Relaxed point defects in AgZnInTe3 (Cm)

Each is one defect in a periodic cell, named by the atoms that it adds and removes. Nearby atoms may have rearranged, and its site needn't be the most stable one. Unless it was free, the lattice is the bulk crystal's, which may come from another functional.

One interstitial H atom (Ag8HIn8Te24Zn8, charge +1), loosely relaxed in r2SCAN+rVV10:
49
Lattice="2.729 8.8944 -5.753 2.729 -8.8944 -5.753 -12.095 0 -5.7173" pbc="T T T"
Zn -2.678 0.027 -15.271
In -5.943 -2.2 -13.505
In -5.956 2.239 -13.503
Te -6.616 -4.427 -11.887
Te 0.789 -2.212 -11.863
Te -6.608 0.02 -11.876
Te 0.801 2.29 -11.855
Te -6.616 4.468 -11.877
Ag -1.963 -2.238 -11.491
Ag -1.955 2.274 -11.521
Ag -9.353 4.486 -11.482
Te -2.717 -4.488 -10.094
Te 4.699 -2.177 -10.127
Te -2.702 0.025 -10.119
Te -2.74 4.466 -10.041
Zn -5.279 -4.436 -9.603
Zn 2.163 -2.185 -9.575
Zn -5.242 0.046 -9.599
Zn 2.17 2.26 -9.566
Zn -5.316 4.492 -9.577
Te 1.541 -4.41 -8.262
Te -5.917 -2.191 -8.313
Te 1.533 0.037 -8.267
Te -5.915 2.249 -8.282
Te -5.926 -6.622 -8.227
Te 1.54 4.475 -8.242
Te -5.908 6.688 -8.216
In -1.202 -4.424 -7.779
In -1.214 0.047 -7.798
In -8.663 2.246 -7.75
In -8.66 -2.215 -7.741
In -1.196 4.483 -7.739
In -1.149 -8.856 -7.596
Te -1.827 -2.183 -6.141
Te -9.33 0.02 -6.122
Te -1.874 2.248 -6.137
Ag -4.509 -2.618 -6.042
Ag -4.605 2.276 -5.89
Ag 2.738 -4.393 -5.784
Ag 2.747 0.037 -5.803
H -5.203 -1.408 -4.679
Te 1.972 -6.628 -4.381
Te 1.979 -2.174 -4.361
Te 1.977 2.248 -4.37
Te -5.502 0.243 -4.188
Zn -0.549 -2.214 -3.793
Zn -0.555 2.274 -3.822
Te -1.188 0.036 -2.521
Ag 0.021 0.043 -0.045

One interstitial H atom (Ag8HIn8Te24Zn8, charge -1), loosely relaxed in r2SCAN+rVV10:
49
Lattice="2.729 8.8944 -5.753 2.729 -8.8944 -5.753 -12.095 0 -5.7173" pbc="T T T"
In -5.815 2.701 -13.712
In -5.959 -2.167 -13.376
Te -6.517 0.202 -11.964
Te 0.818 -2.218 -11.865
Te 0.797 2.236 -11.863
Te -6.64 -4.451 -11.809
Te -6.744 4.443 -11.64
Ag -1.923 -2.186 -11.479
Ag -9.224 0.05 -11.509
Ag -1.952 2.243 -11.486
Te -2.675 -4.446 -10.102
Te -2.737 0.026 -10.063
Te 4.686 -2.186 -10.03
Te -2.772 4.45 -10.046
Zn 2.143 -2.192 -9.553
Zn -5.325 0.042 -9.614
Zn 2.149 2.217 -9.559
Zn -5.225 -4.448 -9.53
Zn -5.317 4.446 -9.426
H -8.16 -4.454 -8.715
Te 1.502 -4.45 -8.294
Te -5.803 -6.711 -8.245
Te -5.804 -2.187 -8.246
Te 1.499 0.013 -8.211
Te -5.928 2.201 -8.164
Te 1.52 4.444 -8.226
Te -5.928 6.691 -8.166
In -8.542 -2.721 -7.965
In -1.238 -4.448 -7.751
In -1.256 -0.01 -7.744
In -1.241 4.445 -7.747
In -8.69 2.158 -7.624
Te -9.242 -0.211 -6.213
Te -1.93 -2.238 -6.109
Te -1.911 2.214 -6.112
Ag 2.651 -4.451 -5.796
Ag -11.947 -0.059 -5.757
Ag -4.679 -2.24 -5.736
Ag -4.653 2.188 -5.725
Ag 2.593 4.446 -5.682
Te 1.928 -6.736 -4.427
Te 1.925 -2.167 -4.424
Te -5.464 -0.026 -4.309
Te 1.959 2.182 -4.278
Zn -8.054 -0.043 -3.863
Zn -0.583 -2.221 -3.802
Zn -0.585 2.188 -3.801
Te -1.23 -0.015 -2.457
In -3.985 0.008 -1.991

One interstitial H atom (Ag8HIn8Te24Zn8, charge -3), loosely relaxed in r2SCAN+rVV10:
49
Lattice="2.729 8.8944 -5.753 2.729 -8.8944 -5.753 -12.095 0 -5.7173" pbc="T T T"
In -5.776 2.726 -13.639
In -5.903 -2.171 -13.362
Te -6.488 0.231 -11.985
Te -6.598 -4.463 -11.792
Te 0.869 2.226 -11.828
Te -7.165 4.396 -11.715
Ag -1.82 -2.121 -11.411
Ag -9.194 0.054 -11.432
Ag -1.864 2.324 -11.443
Ag -9.151 8.794 -11.41
Te -3.406 4.581 -11.168
Te -2.656 -4.419 -10.073
Te 4.654 -2.202 -9.952
Te -2.601 0.119 -9.988
Zn -5.212 0.139 -9.692
Zn -5.476 4.449 -9.627
Zn -5.209 -4.44 -9.483
Zn 2.072 -2.121 -9.523
Zn 2.225 2.32 -9.478
H -8.02 -4.458 -8.586
Te -5.726 -2.05 -8.357
In -1.91 4.305 -8.439
Te -5.763 -6.793 -8.296
Te 1.527 -4.457 -8.263
Te 1.261 4.437 -8.315
Te -5.842 2.251 -8.153
Te 1.536 0.071 -8.148
Te -5.867 6.641 -8.132
In -8.424 -2.782 -7.802
In -1.203 -4.46 -7.723
In -1.219 0.088 -7.571
In -8.606 2.146 -7.612
In -1.241 8.789 -7.587
Te -9.178 -0.245 -6.197
Te -1.811 -2.242 -6.069
Te -1.842 6.542 -6.086
Te -1.824 2.264 -5.971
Ag 2.679 -4.425 -5.767
Ag -4.527 -2.118 -5.77
Ag -4.561 2.192 -5.675
Ag 2.168 4.419 -5.739
Te 2.004 -6.73 -4.396
Te 2.043 -2.176 -4.311
Te -5.372 -0.025 -4.225
Te 1.922 2.157 -4.179
Zn -7.972 -0.11 -3.868
Zn -0.476 -2.341 -3.707
Zn -0.636 2.054 -3.672
Te -1.202 -0.129 -2.339

One interstitial H atom (Ag8HIn8Te24Zn8, charge -2, atomic moments summing to 0.6 μB), relaxed in r2SCAN+rVV10:
49
Lattice="2.729 8.8944 -5.753 2.729 -8.8944 -5.753 -12.095 0 -5.7173" pbc="T T T"
In -5.847 2.718 -13.649
In -5.963 -2.165 -13.353
Te -6.493 0.2 -11.962
Te 0.831 -2.226 -11.868
Te 0.786 2.242 -11.883
Te -6.645 -4.454 -11.802
Ag -1.905 -2.152 -11.452
Ag -9.19 0.075 -11.524
Ag -1.962 2.275 -11.519
Te -6.863 4.447 -11.483
Te -2.649 -4.447 -10.133
Te -2.71 0.068 -10.066
Te 4.681 -2.166 -10.015
Te -2.807 4.448 -10.038
Zn -5.306 0.036 -9.618
Zn 2.172 2.221 -9.602
Zn -5.199 -4.446 -9.542
Zn 2.145 -2.169 -9.548
Zn -5.353 4.451 -9.383
H -8.169 -4.453 -8.681
Te -5.77 -6.71 -8.286
Te 1.51 -4.447 -8.313
Te -5.775 -2.181 -8.287
Te 1.496 0.036 -8.219
Te 1.523 4.447 -8.25
Te -5.923 2.177 -8.139
Te -5.923 6.716 -8.13
In -8.576 -2.729 -7.898
In -1.23 -4.452 -7.774
In -1.235 4.444 -7.772
In -1.255 -0.013 -7.738
In -8.689 2.154 -7.6
Te -9.217 -0.212 -6.206
Te -1.946 -2.254 -6.132
Te -1.905 2.223 -6.116
Ag 2.638 -4.457 -5.803
Ag -4.692 -2.274 -5.769
Ag -11.917 -0.08 -5.784
Ag -4.645 2.154 -5.705
Ag 2.485 4.447 -5.667
Te 1.933 -6.765 -4.473
Te 1.935 -2.146 -4.474
Te -5.443 -0.068 -4.312
Te 1.95 2.165 -4.259
Zn -0.557 -2.223 -3.853
Zn -8.04 -0.039 -3.858
Zn -0.587 2.171 -3.8
Te -1.23 -0.037 -2.476
In -3.981 0.006 -1.989

One interstitial H atom (Ag8HIn8Te24Zn8, atomic moments summing to 0.7 μB), loosely relaxed in r2SCAN+rVV10:
49
Lattice="2.729 8.8944 -5.753 2.729 -8.8944 -5.753 -12.095 0 -5.7173" pbc="T T T"
In -5.946 -2.188 -13.518
In -5.978 2.243 -13.494
Te -6.565 -4.433 -11.888
Te -6.615 0.018 -11.868
Te -6.587 4.507 -11.896
Te 0.762 2.298 -11.848
Te 0.658 -2.405 -11.683
Ag -9.29 -4.48 -11.47
Ag -2.089 -2.281 -11.472
Ag -1.977 2.307 -11.507
Ag -9.316 4.551 -11.517
Te -2.742 -4.533 -10.05
Te 4.652 -2.179 -10.108
Te -2.695 0.034 -10.123
Te 4.653 2.239 -10.098
Te -2.726 4.502 -10.014
Zn -5.381 -8.836 -9.578
Zn -5.291 -4.444 -9.558
Zn -5.228 0.058 -9.605
Zn 2.1 2.308 -9.584
Zn -5.3 4.526 -9.588
Zn 2.12 -2.273 -9.51
Te -5.898 -2.17 -8.3
Te 1.534 0.034 -8.29
Te -5.902 2.273 -8.314
Te 1.535 4.532 -8.251
Te -5.955 -6.632 -8.214
Te 1.555 -4.49 -8.194
Te -5.913 6.722 -8.242
In -8.648 -2.17 -7.76
In -1.202 0.03 -7.8
In -8.648 2.237 -7.765
In -1.202 -4.469 -7.743
In -1.199 4.512 -7.69
In -1.121 8.782 -7.568
Te -1.809 -2.186 -6.152
Te -1.838 2.229 -6.155
Te -9.392 0.035 -6.136
Ag -4.495 -2.57 -6.015
Ag -4.562 2.319 -5.942
Ag 2.726 0.037 -5.816
H -5.266 -1.354 -4.685
Te 2.042 -2.218 -4.405
Te 2.05 2.298 -4.419
Te -5.535 0.311 -4.271
Zn -0.479 2.274 -3.859
Zn -0.485 -2.169 -3.822
Te -1.054 0.065 -2.603
Ag -0.059 0.033 -0.054
